Relaxed surfaces of SrLaMnNbO6 (Pc)

Miller indices refer to the conventional cell with roughly a = 5.7 Å, b = 5.9 Å, c = 10.0 Å, beta = 125.1°. A slab's termination, or an adsorbate's site, needn't be the most stable one. Unless it was free, the lattice is the bulk crystal's, which may come from another functional.

A (010) slab (8 La, 8 Mn, 8 Nb, 48 O and 8 Sr atoms), relaxed in r2SCAN+U:
80
Lattice="5.6766 0 0 -0.0087 16.1195 0 0 0 27.4566" pbc="T T F"
O 1.183 1.483 8.003
O 1.178 9.543 8.003
O 3.97 2.179 8.446
O 3.966 10.239 8.446
Nb 5.674 2.121 9.225
Nb 5.669 10.18 9.225
La 2.804 0.32 9.317
O 0.339 4.04 9.277
La 2.8 8.38 9.317
O 0.335 12.1 9.277
Mn 0.018 6.04 9.609
O 5.135 7.98 9.577
Mn 0.014 14.1 9.609
O 5.131 16.04 9.577
Sr 2.84 3.932 9.71
Sr 2.836 11.991 9.71
O 1.886 6.334 10.417
O 1.882 14.394 10.417
O 1.511 1.742 10.628
O 1.506 9.802 10.628
O 4.518 2.343 11.128
O 4.513 10.402 11.128
O 4.419 5.581 11.151
O 4.415 13.641 11.151
Sr 5.625 0.13 12.05
Sr 5.621 8.19 12.05
O 2.229 4.12 12.166
Nb 2.771 6.051 12.236
O 2.225 12.179 12.166
Nb 2.766 14.11 12.236
Mn 2.776 2.042 12.348
Mn 2.772 10.102 12.348
O 3.145 7.969 12.361
O 3.14 16.029 12.361
La 5.551 3.957 12.505
La 5.546 12.017 12.505
O 1.172 6.35 13.334
O 1.167 14.41 13.334
O 1.074 1.681 13.658
O 1.07 9.741 13.658
O 3.912 5.709 13.798
O 3.908 13.769 13.798
O 4.011 2.32 14.124
O 4.007 10.38 14.124
La 2.709 7.986 14.952
La 2.705 16.045 14.951
O 0.31 3.939 15.1
Mn 5.613 6.072 15.108
O 0.306 11.998 15.1
Mn 5.609 14.132 15.108
Nb 5.61 2.019 15.219
Nb 5.605 10.079 15.219
O 5.069 0.089 15.29
O 5.064 8.149 15.289
Sr 2.786 4.161 15.405
Sr 2.782 12.221 15.405
O 1.582 1.546 16.306
O 1.678 6.372 16.33
O 1.577 9.606 16.307
O 1.673 14.432 16.33
O 4.347 5.773 16.827
O 4.343 13.833 16.827
O 4.728 2.302 17.04
O 4.724 10.362 17.04
Sr 0.007 7.962 17.746
Sr 0.002 16.021 17.747
Mn 2.862 2.009 17.848
Mn 2.858 10.068 17.848
O 2.305 3.95 17.878
O 2.3 12.009 17.879
La 5.646 4.351 18.132
La 5.641 12.411 18.132
O 3.185 0.009 18.184
Nb 2.839 6.149 18.235
O 3.181 8.069 18.184
Nb 2.835 14.209 18.235
O 1.135 6.208 19.011
O 1.131 14.268 19.011
O 4.026 5.51 19.454
O 4.022 13.57 19.453

A (010) slab (8 La, 8 Mn, 8 Nb, 48 O and 8 Sr atoms), relaxed in r2SCAN+U:
80
Lattice="5.6766 0 0 -0.0087 16.1195 0 0 0 26.7698" pbc="T T F"
O 4.749 2.247 8.136
O 4.475 5.863 8.102
O 4.745 10.306 8.135
O 4.47 13.922 8.102
Sr 5.544 0.059 8.797
O 2.295 4.141 8.772
Sr 5.54 8.119 8.797
O 2.291 12.2 8.772
Mn 2.954 2.082 9.019
Mn 2.95 10.141 9.018
O 3 7.946 9.116
O 2.995 16.006 9.116
La 5.633 3.956 9.156
Nb 2.93 5.946 9.173
La 5.629 12.015 9.156
Nb 2.925 14.006 9.173
O 1.14 6.312 10.058
O 1.136 14.372 10.058
O 1.096 1.695 10.331
O 1.092 9.755 10.331
O 3.83 5.687 10.77
O 3.825 13.747 10.77
O 3.965 2.264 10.882
O 3.96 10.323 10.882
La 2.699 0.067 11.634
La 2.694 8.127 11.634
O 0.344 3.935 11.754
O 0.34 11.995 11.754
Nb 5.622 2.039 11.933
Mn 0 6.031 11.9
Nb 5.618 10.099 11.933
Mn -0.005 14.091 11.901
O 5.105 0.064 12.001
O 5.101 8.123 12.001
Sr 2.808 3.978 12.279
Sr 2.804 12.038 12.279
O 1.563 1.631 13.051
O 1.744 6.411 13.129
O 1.559 9.691 13.051
O 1.74 14.471 13.129
O 4.585 2.382 13.641
O 4.581 10.442 13.641
O 4.4 5.661 13.719
O 4.395 13.721 13.719
Sr 5.645 8.008 14.491
Sr 5.64 16.068 14.491
O 2.265 4.094 14.769
Nb 2.782 6.069 14.837
O 2.261 12.153 14.769
Nb 2.778 14.128 14.837
Mn 2.841 2.002 14.87
Mn 2.837 10.061 14.87
O 3.18 7.965 15.015
O 3.175 16.025 15.015
La 5.535 4.098 15.136
La 5.531 12.157 15.136
O 1.125 6.295 15.889
O 1.121 14.354 15.889
O 0.994 1.658 15.999
O 0.989 9.717 15.999
O 3.933 5.724 16.439
O 3.929 13.784 16.439
O 3.981 2.282 16.712
O 3.976 10.341 16.712
Nb 0.094 1.916 17.596
La 2.794 7.985 17.614
Nb 0.09 9.976 17.596
La 2.789 16.045 17.614
O 0.164 3.917 17.653
O 0.16 11.976 17.653
Mn 0.114 6.112 17.753
Mn 0.11 14.172 17.753
O 5.137 0.11 17.995
Sr 2.704 4.089 17.973
O 5.133 8.169 17.995
Sr 2.7 12.148 17.973
O 1.91 6.276 18.635
O 1.905 14.336 18.635
O 1.639 1.832 18.668
O 1.635 9.892 18.668

A (011) slab (8 La, 8 Mn, 8 Nb, 48 O and 8 Sr atoms, net moment 0.4 μB), relaxed in r2SCAN+U with the first 42 atoms held:
80
Lattice="5.6766 0 0 -0.0043 9.9245 0 0 0 34.4086" pbc="T T F"
Mn 5.621 2.361 12.523
Mn 2.78 7.355 12.48
O 1.106 6.249 13.356
La 2.729 4.191 13.462
O 2.241 9.121 13.604
O 4.41 1.024 13.713
O 1.733 1.973 13.715
O 5.082 3.991 13.839
La 5.565 8.828 13.914
O 4.059 6.566 14.079
Nb 2.786 0.696 14.834
Nb 5.622 5.634 14.867
O 1.569 4.676 15.536
O 0.37 7.302 15.833
Sr 5.669 2.447 15.853
O 3.942 9.385 15.898
O 1.223 0.246 15.968
O 3.211 2.143 16.107
Sr 2.828 7.159 16.201
O 4.569 4.981 16.434
Mn 2.78 3.975 17.183
Mn 5.616 8.907 17.226
O 1.106 2.87 18.059
La 2.729 0.811 18.165
O 2.241 5.742 18.307
O 4.405 7.569 18.416
O 1.729 8.518 18.418
O 5.082 0.612 18.542
La 5.565 5.449 18.617
O 4.059 3.187 18.782
Nb 2.782 7.241 19.537
Nb 5.622 2.255 19.57
O 1.569 1.297 20.239
O 0.37 3.923 20.536
O 3.942 6.005 20.601
Sr 5.664 8.992 20.556
O 1.219 6.791 20.671
O 3.206 8.689 20.81
Sr 2.828 3.78 20.904
O 4.569 1.602 21.137
Mn 2.78 0.596 21.886
Mn 5.616 5.527 21.929
Mn 0.029 5.683 8.189
O 1.027 9.571 8.705
O 2.065 2.821 8.759
La 2.702 7.898 8.871
O 4.536 4.327 8.969
O 1.837 5.627 8.973
O 5.015 7.304 9.135
La 5.618 2.202 9.292
O 4.021 9.881 9.45
Nb 2.767 4.072 9.986
Nb 5.596 9.013 10.16
O 1.581 8.056 10.849
O 3.907 2.82 11.075
O 1.177 3.6 11.139
O 0.355 0.74 11.171
Sr 5.613 5.816 11.288
O 3.164 5.474 11.4
Sr 2.826 0.63 11.544
O 4.576 8.293 11.747
La 2.696 7.296 22.845
O 1.155 9.285 22.79
O 2.262 2.377 22.962
O 1.68 5.185 23.048
O 4.409 4.279 23.093
O 5.03 7.17 23.244
La 5.576 2.151 23.399
O 4.082 9.802 23.469
Nb 2.76 3.813 24.328
Nb 5.584 8.857 24.315
Sr 5.654 5.539 25.056
O 1.41 7.712 25.093
O 0.476 0.51 25.162
O 3.906 2.596 25.174
O 1.128 3.453 25.154
Sr 2.843 0.513 25.47
O 3.227 5.377 25.474
O 4.344 8.351 25.827
Mn 2.924 7.124 26.185

A (10-1) slab (8 La, 8 Mn, 8 Nb, 48 O and 8 Sr atoms), relaxed in r2SCAN+U with the first 32 atoms held:
80
Lattice="9.9245 0 0 -3.1661 9.406 0 0 0 26.6456" pbc="T T F"
O 2.683 3.598 11.332
O 6.062 8.301 11.332
La 7.676 3.741 11.817
La 1.131 8.444 11.817
Mn 7.461 0.02 11.87
Sr 0.72 1.002 11.919
Nb 4.182 2.369 11.874
Mn 0.916 4.723 11.87
Sr 4.099 5.705 11.919
Nb -2.364 7.072 11.874
O 5.629 1.096 12.299
O -0.916 5.799 12.299
O 2.945 1.305 13.033
O 6.325 6.008 13.033
O 0.127 3.124 13.149
O 3.506 7.827 13.149
O 4.509 3.49 13.497
O -2.036 8.193 13.497
O 8.466 0.769 13.659
O 1.921 5.472 13.659
O 7.475 3.365 14.17
O 0.93 8.068 14.17
Nb 9.119 2.337 14.712
La 2.388 3.29 14.655
Mn 5.846 4.681 14.708
Nb 2.573 7.039 14.712
La 5.767 7.993 14.655
Mn -0.7 9.384 14.708
Sr 5.931 1.35 14.757
Sr -0.614 6.053 14.757
O 0.862 1.371 15.137
O 4.241 6.074 15.137
O 8.148 0.773 8.198
O 4.49 3.149 8.166
O 1.603 5.476 8.198
O -2.056 7.852 8.166
O 7.706 3.565 8.528
O 1.16 8.268 8.528
Sr 5.675 1.104 8.785
Sr -0.871 5.807 8.785
O 0.856 1.493 8.977
La 2.468 3.343 8.98
Mn 5.741 4.46 9.01
O 4.235 6.196 8.977
La 5.848 8.046 8.98
Mn -0.805 9.163 9.01
Nb 8.947 2.231 9.111
Nb 2.402 6.934 9.111
O -0.109 3.791 10.154
O 3.271 8.494 10.154
O 3.651 1.201 10.314
O 7.03 5.904 10.314
O 8.285 1.649 10.775
O 1.739 6.352 10.775
O 5.457 3.534 10.888
O -1.088 8.237 10.888
O 3.74 1.339 15.823
O -0.1 3.852 15.77
O 7.119 6.042 15.823
O 3.279 8.554 15.77
O 8.181 1.559 16.308
O 1.635 6.262 16.308
O 5.292 3.585 16.502
O -1.254 8.288 16.502
O 2.682 3.56 17.379
O 6.061 8.264 17.379
Nb 4.094 2.178 17.45
Nb 7.473 6.88 17.45
Sr 0.703 1.088 17.6
Mn 0.677 4.521 17.582
Sr 4.082 5.791 17.6
Mn 4.056 9.224 17.582
La 7.471 3.369 17.808
La 0.926 8.072 17.808
O 5.834 1.527 18.065
O -0.711 6.23 18.065
O 3.114 0.919 18.449
O 6.494 5.622 18.449
O -0.394 3.086 18.505
O 2.985 7.789 18.505

A (111) slab (16 La, 16 Mn, 16 Nb, 96 O and 16 Sr atoms), relaxed in r2SCAN+U with the first 64 atoms held:
160
Lattice="11.4311 0 0 0.234 16.2169 0 0 0 26.7333" pbc="T T F"
O 9.404 5.168 11.486
O 9.521 13.276 11.486
La 0.684 5.113 11.727
La 0.801 13.222 11.727
Sr 0.693 1.033 11.825
Sr 0.81 9.141 11.825
Nb 9.371 3.228 11.899
Nb 3.676 3.257 11.919
O 4.262 5.167 11.933
Mn 3.711 7.281 11.891
Mn 9.454 7.319 11.918
Nb 9.488 11.337 11.899
Nb 3.793 11.366 11.919
O 4.379 13.276 11.933
Mn 3.828 15.39 11.891
Mn 9.571 15.427 11.918
O 3.179 1.32 11.992
Sr 6.626 1.335 12.037
La 6.681 5.506 12.002
O 3.296 9.429 11.992
Sr 6.743 9.444 12.037
La 6.798 13.615 12.002
O 9.345 1.305 12.448
O 9.462 9.414 12.448
O 7.676 3.543 12.938
O 7.793 11.651 12.938
O 2.106 3.747 13.08
O 11.215 6.894 13.139
O 2.223 11.855 13.08
O 11.332 15.003 13.139
O 5.443 7.617 13.196
O 5.56 15.725 13.196
O 10.48 3.533 13.537
O 8.077 6.898 13.538
O 10.597 11.641 13.537
O 8.194 15.006 13.538
O 4.766 2.892 13.556
O 4.883 11.001 13.556
O 2.532 7.136 13.705
O 2.649 15.244 13.705
O 0.79 1.153 14.345
O 0.907 9.261 14.345
La 3.501 1.098 14.586
La 3.618 9.207 14.586
Mn 6.528 3.266 14.75
Sr 3.627 5.126 14.684
Mn 6.645 11.375 14.75
Sr 3.744 13.235 14.684
O 7.078 1.153 14.791
Mn 0.84 3.304 14.776
Nb 0.873 7.322 14.758
Nb 6.61 7.351 14.778
O 7.195 9.261 14.791
Mn 0.957 11.412 14.776
Nb 0.99 15.431 14.758
Nb 6.727 15.46 14.778
La 9.498 1.492 14.861
O 6.112 5.414 14.851
Sr 9.56 5.429 14.895
La 9.615 9.6 14.861
O 6.229 13.522 14.851
Sr 9.677 13.538 14.895
O 0.847 5.399 15.306
O 0.964 13.508 15.306
O 10.3 2.984 8.019
O 2.491 7.054 7.979
O 8.278 7.116 8.039
O 10.417 11.093 8.019
O 2.608 15.163 7.979
O 8.393 15.224 8.038
O 4.575 3.164 8.088
O 4.692 11.272 8.088
O 6.614 1.109 8.751
La 9.291 1.257 8.825
O 6.732 9.218 8.751
La 9.409 9.366 8.825
Sr 9.387 5.083 8.94
Sr 9.504 13.192 8.94
La 3.706 1.435 9.041
Mn 0.624 3.176 9.022
La 3.823 9.543 9.041
Mn 0.741 11.285 9.022
O 1.207 1.134 9.105
Mn 6.361 3.208 9.099
Sr 3.876 5.254 9.076
Nb 1.106 7.256 9.147
O 1.323 9.243 9.105
Mn 6.478 11.316 9.099
Sr 3.992 13.362 9.076
Nb 1.223 15.365 9.147
O 0.446 5.4 9.166
Nb 6.795 7.344 9.159
O 0.563 13.508 9.166
Nb 6.911 15.452 9.16
O 6.561 5.337 9.415
O 6.677 13.445 9.415
O 4.886 7.482 9.811
O 5.003 15.59 9.811
O 10.68 7.732 10.004
O 10.797 15.84 10.002
O 8.249 2.883 10.263
O 2.487 3.542 10.322
O 8.366 10.991 10.263
O 2.604 11.65 10.322
O 5.169 2.804 10.758
O 1.974 6.983 10.784
O 7.654 7.506 10.809
O 5.286 10.913 10.758
O 2.09 15.091 10.785
O 7.771 15.614 10.809
O 11.025 3.041 10.861
O 11.142 11.15 10.861
O 10.61 7.614 15.747
O 10.727 15.722 15.747
O 2.626 2.983 15.817
O 2.743 11.091 15.817
O 8.26 3.542 15.887
O 5.024 7.835 15.866
O 8.377 11.65 15.887
O 5.141 15.944 15.867
O 10.899 2.859 16.441
O 7.743 7.029 16.408
O 2.019 7.635 16.385
O 11.016 10.966 16.441
O 7.86 15.137 16.408
O 2.136 15.744 16.385
O 5.32 3.173 16.785
O 5.438 11.282 16.784
O 3.662 5.236 17.364
O 3.78 13.345 17.364
Nb 3.442 3.215 17.486
Nb 9.14 3.334 17.518
La 6.316 5.353 17.546
Nb 3.56 11.324 17.485
Nb 9.257 11.442 17.519
La 6.433 13.461 17.546
O 9.042 1.368 17.636
O 9.879 5.128 17.596
Mn 3.866 7.425 17.6
Mn 9.622 7.396 17.629
O 9.159 9.476 17.637
O 9.997 13.236 17.597
Mn 3.983 15.533 17.6
Mn 9.739 15.504 17.629
Sr 6.43 1.109 17.703
La 0.882 5.556 17.727
Sr 6.547 9.217 17.703
La 0.999 13.665 17.727
Sr 0.785 1.262 17.815
Sr 0.903 9.371 17.815
O 3.58 1.395 17.993
O 3.697 9.504 17.992
O 1.876 3.506 18.529
O 1.994 11.615 18.529
O 7.673 3.602 18.617
O 5.614 7.132 18.562
O 11.396 7.341 18.61
O 7.79 11.711 18.616
O 5.732 15.24 18.562
O 11.513 15.449 18.61

A (11-3) slab (16 La, 16 Mn, 16 Nb, 96 O and 16 Sr atoms), relaxed in r2SCAN+U with the first 64 atoms held:
160
Lattice="11.4355 0 0 -0.2253 16.2171 0 0 0 27.2768" pbc="T T F"
O 9.312 2.899 11.791
O 9.199 11.008 11.791
La 0.469 3.152 12.101
La 0.356 11.261 12.101
Nb 3.53 0.983 12.241
O 4.052 2.914 12.239
Mn 9.184 5.039 12.238
O 3.032 7.147 12.248
Sr 0.51 7.234 12.169
Nb 3.418 9.092 12.241
O 3.939 11.022 12.239
Mn 9.071 13.148 12.238
Sr 0.397 15.342 12.169
O 2.919 15.255 12.248
Nb 9.269 0.954 12.261
Mn 3.493 5.001 12.265
Nb 9.156 9.063 12.261
Mn 3.38 13.11 12.265
La 6.468 2.759 12.376
Sr 6.445 6.931 12.38
La 6.355 10.868 12.376
Sr 6.332 15.039 12.38
O 9.199 7.145 12.819
O 9.087 15.254 12.819
O 5.179 0.686 13.336
O 10.906 1.327 13.347
O 5.066 8.794 13.336
O 10.794 9.435 13.347
O 7.383 4.721 13.393
O 7.27 12.83 13.393
O 1.811 4.517 13.535
O 1.699 12.625 13.535
O 8.032 1.369 13.742
O 7.919 9.478 13.742
O 2.485 1.131 13.908
O 2.372 9.24 13.908
O 10.504 4.697 13.958
O 4.719 5.417 14.024
O 10.391 12.805 13.958
O 4.606 13.526 14.024
O 0.696 6.913 14.649
O 0.584 15.021 14.649
Sr 3.443 3.138 15.026
La 3.289 7.166 14.959
Sr 3.33 11.247 15.026
La 3.176 15.274 14.959
Mn 0.681 0.944 15.096
Mn 6.426 0.906 15.122
O 5.964 3.051 15.106
Nb 0.653 4.968 15.118
Nb 6.35 4.997 15.098
O 6.872 6.927 15.097
Mn 6.313 9.015 15.122
Mn 0.568 9.052 15.096
O 5.852 11.16 15.106
Nb 0.541 13.076 15.118
Nb 6.238 13.105 15.098
O 6.759 15.036 15.097
Sr 9.377 2.835 15.238
La 9.288 6.772 15.233
Sr 9.265 10.944 15.238
La 9.175 14.881 15.233
O 0.697 3.05 15.676
O 0.584 11.158 15.676
O 7.685 4.952 8.038
O 7.573 13.061 8.038
O 10.578 5.411 8.242
O 10.465 13.52 8.242
O 8.31 0.99 8.408
O 4.635 4.914 8.418
O 8.197 9.098 8.408
O 4.522 13.022 8.418
La 8.794 7.082 9.025
La 8.681 15.191 9.025
Sr 9.085 3.147 9.105
Sr 8.973 11.256 9.105
O 6.186 7.048 9.188
O 6.073 15.156 9.188
Nb 6.349 5.032 9.29
Nb 6.236 13.14 9.29
Mn 6.551 0.999 9.439
O 0.336 3.111 9.425
O 1.144 7.066 9.365
Mn 6.438 9.107 9.439
O 0.223 11.22 9.425
O 1.032 15.174 9.365
Nb 0.473 5.159 9.46
Nb 0.361 13.268 9.46
Mn 0.614 0.989 9.588
La 3.699 6.741 9.64
Mn 0.501 9.097 9.588
La 3.587 14.85 9.64
Sr 3.747 3.049 9.661
Sr 3.634 11.158 9.661
O 6.34 3.091 9.876
O 6.227 11.199 9.876
O 2.27 4.811 10.366
O 2.157 12.919 10.365
O 4.48 0.8 10.47
O 4.367 8.908 10.47
O 7.9 5.479 10.63
O 7.788 13.587 10.63
O 10.416 0.466 10.663
O 10.303 8.575 10.663
O 5.057 5.383 11.019
O 4.944 13.492 11.019
O 10.978 5.273 11.06
O 10.865 13.381 11.06
O 7.613 0.765 11.229
O 1.854 1.393 11.175
O 7.5 8.873 11.229
O 1.741 9.502 11.175
O 2.345 5.28 16.088
O 2.232 13.389 16.088
O 8.068 4.726 16.162
O 7.955 12.835 16.162
O 4.777 0.563 16.312
O 10.318 0.661 16.258
O 4.664 8.671 16.311
O 10.205 8.77 16.258
O 10.867 5.462 16.643
O 10.755 13.57 16.643
O 2.014 0.541 16.743
O 1.901 8.65 16.743
O 5.409 5.075 16.858
O 5.297 13.183 16.858
O 7.596 1.2 17.059
O 7.483 9.308 17.059
O 3.618 2.841 17.564
La 5.985 2.808 17.646
La 5.873 10.916 17.646
O 3.506 10.95 17.564
Mn 9.287 4.895 17.793
Sr 6.177 7.228 17.787
Mn 9.174 13.003 17.793
Sr 6.065 15.337 17.787
Nb 9.419 0.821 17.885
Mn 3.295 4.925 17.909
Nb 9.306 8.93 17.885
Mn 3.183 13.034 17.909
O 9.6 2.872 17.97
O 8.755 7.013 17.954
O 9.487 10.98 17.97
O 8.642 15.122 17.954
Nb 3.528 0.743 18.108
Nb 3.416 8.852 18.107
La 0.866 2.708 18.202
La 0.753 10.817 18.202
O 3.564 6.945 18.266
O 3.451 15.054 18.266
Sr 0.857 6.927 18.366
Sr 0.744 15.035 18.366
O 5.258 1.093 18.937
O 1.508 4.654 18.874
O 5.146 9.201 18.937
O 1.396 12.762 18.875
O 10.771 0.665 19.095
O 10.659 8.774 19.095
O 2.211 1.089 19.344
O 2.099 9.198 19.345

A (001) slab (16 La, 16 Mn, 16 Nb, 96 O and 16 Sr atoms), relaxed in r2SCAN+U with the first 64 atoms held:
160
Lattice="11.3532 0 0 0 11.5822 0 0 0 31.9363" pbc="T T F"
O 3.946 2.778 13.579
O 9.623 2.778 13.579
O 4.41 5.466 13.574
O 10.086 5.466 13.574
O 3.946 8.569 13.579
O 9.623 8.569 13.579
O 4.41 11.257 13.574
O 10.086 11.257 13.574
Mn 5.621 1.421 13.966
Mn 11.297 1.421 13.966
Nb 2.786 4.364 13.962
Nb 8.463 4.364 13.962
Mn 5.621 7.212 13.966
Mn 11.297 7.212 13.966
Nb 2.786 10.155 13.962
Nb 8.463 10.155 13.962
O 1.733 0.226 14.346
O 7.41 0.226 14.346
O 1.223 3.18 14.258
O 6.9 3.18 14.258
O 1.733 6.017 14.346
O 7.41 6.017 14.346
O 1.223 8.971 14.258
O 6.9 8.971 14.258
O 3.211 4.175 15.88
O 8.887 4.175 15.88
O 3.211 9.966 15.88
O 8.887 9.966 15.88
La 2.729 1.726 15.999
La 8.405 1.726 15.999
Sr 5.669 4.558 15.978
Sr 11.345 4.558 15.978
La 2.729 7.517 15.999
La 8.405 7.517 15.999
Sr 5.669 10.349 15.978
Sr 11.345 10.349 15.978
O 5.082 1.304 16.057
O 10.759 1.304 16.057
O 5.082 7.095 16.057
O 10.759 7.095 16.057
O 1.569 0.325 17.604
O 7.246 0.325 17.604
O 1.106 3.013 17.609
O 6.782 3.013 17.609
O 1.569 6.117 17.604
O 7.246 6.117 17.604
O 1.106 8.804 17.609
O 6.782 8.804 17.609
Nb 5.622 1.427 17.991
Nb 11.299 1.427 17.991
Mn 2.78 4.37 17.995
Mn 8.457 4.37 17.995
Nb 5.622 7.218 17.991
Nb 11.299 7.218 17.991
Mn 2.78 10.161 17.995
Mn 8.457 10.161 17.995
O 4.059 2.611 18.288
O 9.736 2.611 18.288
O 4.059 8.402 18.288
O 9.736 8.402 18.288
O 4.569 5.565 18.376
O 10.246 5.565 18.376
O 4.569 11.356 18.376
O 10.246 11.356 18.376
O 3.206 3.98 7.751
O 3.206 9.773 7.751
O 5.15 1.253 7.974
O 5.149 7.044 7.974
Sr 5.456 4.491 8.129
Sr 5.457 10.283 8.13
La 2.868 1.857 8.152
La 2.868 7.65 8.151
O 1.423 0.344 9.436
O 1.423 6.136 9.436
O 7.189 0.139 9.638
O 1.072 2.942 9.565
O 7.189 5.93 9.637
O 1.072 8.734 9.565
O 6.78 3.076 9.664
O 6.78 8.867 9.664
Nb 5.801 1.405 9.802
Mn 2.621 4.439 9.758
Nb 5.801 7.196 9.801
Mn 2.621 10.23 9.76
Mn 8.499 4.3 10.046
Mn 8.499 10.092 10.046
O 4.065 2.596 10.116
O 4.065 8.387 10.115
Nb 11.347 1.429 10.163
O 4.477 5.556 10.228
Nb 11.347 7.22 10.163
O 4.477 11.348 10.229
O 9.859 2.714 10.393
O 10.129 5.695 10.398
O 9.859 8.505 10.393
O 10.129 11.487 10.398
O 5.953 1.585 11.822
O 5.953 7.376 11.822
Sr 3.042 1.197 11.905
Sr 8.428 1.26 11.924
O 0.531 1.533 11.93
La 5.509 4.057 11.853
Sr 3.043 6.988 11.904
Sr 8.427 7.051 11.924
O 0.531 7.323 11.93
La 5.509 9.848 11.853
La 11.262 4.134 11.959
O 2.252 4.496 12.017
La 11.262 9.925 11.958
O 2.252 10.287 12.017
O 7.909 4.471 12.058
O 7.909 10.262 12.058
O 6.075 1.607 19.906
O 6.075 7.398 19.906
Sr 8.542 1.198 20.025
Sr 2.814 1.292 19.952
O 0.337 1.606 19.953
La 5.634 4.102 20.021
O 2.091 4.549 20.023
Sr 8.542 6.989 20.025
Sr 2.814 7.083 19.952
O 0.337 7.397 19.953
La 5.633 9.893 20.021
O 2.091 10.34 20.023
La 11.001 4.01 20.091
O 8.03 4.443 20.132
La 11.001 9.801 20.091
O 8.03 10.235 20.132
O 4.291 5.558 21.474
O 4.291 11.349 21.474
O 4.002 2.88 21.563
O 4.002 8.671 21.563
O 9.586 2.708 21.772
Nb 2.71 4.355 21.773
O 10.037 5.44 21.809
O 9.585 8.499 21.772
Nb 2.71 10.146 21.773
O 10.037 11.231 21.809
Mn 5.537 1.398 21.909
Mn 5.537 7.19 21.909
Mn 0.209 1.375 22.179
Nb 8.28 4.358 22.168
Mn 0.209 7.166 22.179
Nb 8.28 10.149 22.168
O 6.863 3.101 22.282
O 1.237 3.187 22.268
O 6.863 8.892 22.282
O 1.237 8.978 22.268
O 7.318 0.245 22.364
O 7.318 6.037 22.364
O 1.779 5.764 22.651
O 1.779 11.556 22.651
La 8.737 1.638 23.757
Sr 11.272 4.563 23.848
La 8.737 7.429 23.757
Sr 11.272 10.354 23.848
O 8.853 4.098 24.001
O 8.853 9.89 24.001
O 10.768 1.219 24.157
O 10.768 7.01 24.157
